Relaxed surfaces of La9Al2N8Ba (P4mm)

Miller indices refer to the conventional cell with roughly a = 3.8 Å, c = 29.3 Å. A slab's termination, or an adsorbate's site, needn't be the most stable one. Unless it was free, the lattice is the bulk crystal's, which may come from another functional.

A (110) slab with Al2BaLa9 beyond the crystal's formula (Al10Ba5La45N32, net moment 5.3 μB), relaxed in r2SCAN:
92
Lattice="5.3359 0 0 0 29.3197 0 0 0 26.4719" pbc="T T F"
Ba 2.668 15.094 7.239
La 2.668 29.148 7.704
Al 0 1.796 7.869
Al 0 17.22 7.881
La 2.668 3.862 7.974
La 0 6.484 8.042
La 2.668 18.817 8.01
La 2.668 24.336 8.044
N 2.668 26.778 8.034
N 2.668 6.318 8.095
La 2.668 8.798 8.088
N 0 8.912 8.15
La 0 21.818 8.055
N 0 24.191 8.125
La 0 26.665 8.056
La 0 11.346 8.183
N 2.668 3.784 10.396
N 0 6.225 10.433
N 0 11.493 10.448
Ba 0 14.734 10.357
N 2.668 18.967 10.426
N 0 21.521 10.4
Al 2.668 1.864 10.475
N 2.668 8.995 10.486
N 2.668 24.207 10.461
N 0 26.789 10.452
La 0 29.276 10.548
La 2.668 6.297 10.636
Al 2.668 17.04 10.568
La 2.668 26.735 10.639
La 0 3.723 10.651
La 0 8.904 10.684
La 2.668 11.482 10.745
La 0 18.973 10.668
La 2.668 21.563 10.68
La 0 24.2 10.663
Al 0 1.887 13.236
La 2.668 3.706 13.236
N 0 3.813 13.236
N 2.668 6.2 13.236
La 0 6.286 13.236
La 2.668 8.921 13.236
N 0 9.02 13.236
La 0 11.485 13.236
N 2.668 11.506 13.236
Ba 2.668 14.821 13.236
Al 0 17.058 13.236
La 2.668 18.912 13.236
N 0 18.991 13.236
La 0 21.545 13.236
N 2.668 21.466 13.236
N 0 24.21 13.236
La 2.668 24.188 13.236
La 0 26.723 13.236
N 2.668 26.8 13.236
La 2.668 29.292 13.236
La 2.668 11.482 15.727
La 0 3.723 15.821
La 2.668 6.297 15.835
La 0 8.904 15.788
La 0 18.973 15.804
La 2.668 21.563 15.792
La 0 24.2 15.808
La 2.668 26.735 15.833
Al 2.668 17.04 15.904
La 0 29.276 15.924
Al 2.668 1.864 15.996
N 0 6.225 16.039
N 2.668 8.995 15.986
N 0 11.493 16.024
N 2.668 18.967 16.046
N 2.668 24.207 16.011
N 0 26.789 16.02
N 2.668 3.784 16.076
Ba 0 14.734 16.115
N 0 21.521 16.072
N 0 8.912 18.322
La 0 11.346 18.289
N 0 24.191 18.347
N 2.668 6.318 18.377
La 0 6.484 18.43
La 2.668 8.798 18.383
La 0 21.818 18.417
La 2.668 24.336 18.428
La 0 26.665 18.416
N 2.668 26.778 18.438
La 2.668 3.862 18.498
La 2.668 18.817 18.462
Al 0 1.796 18.603
Al 0 17.22 18.591
La 2.668 29.148 18.768
Ba 2.668 15.094 19.233
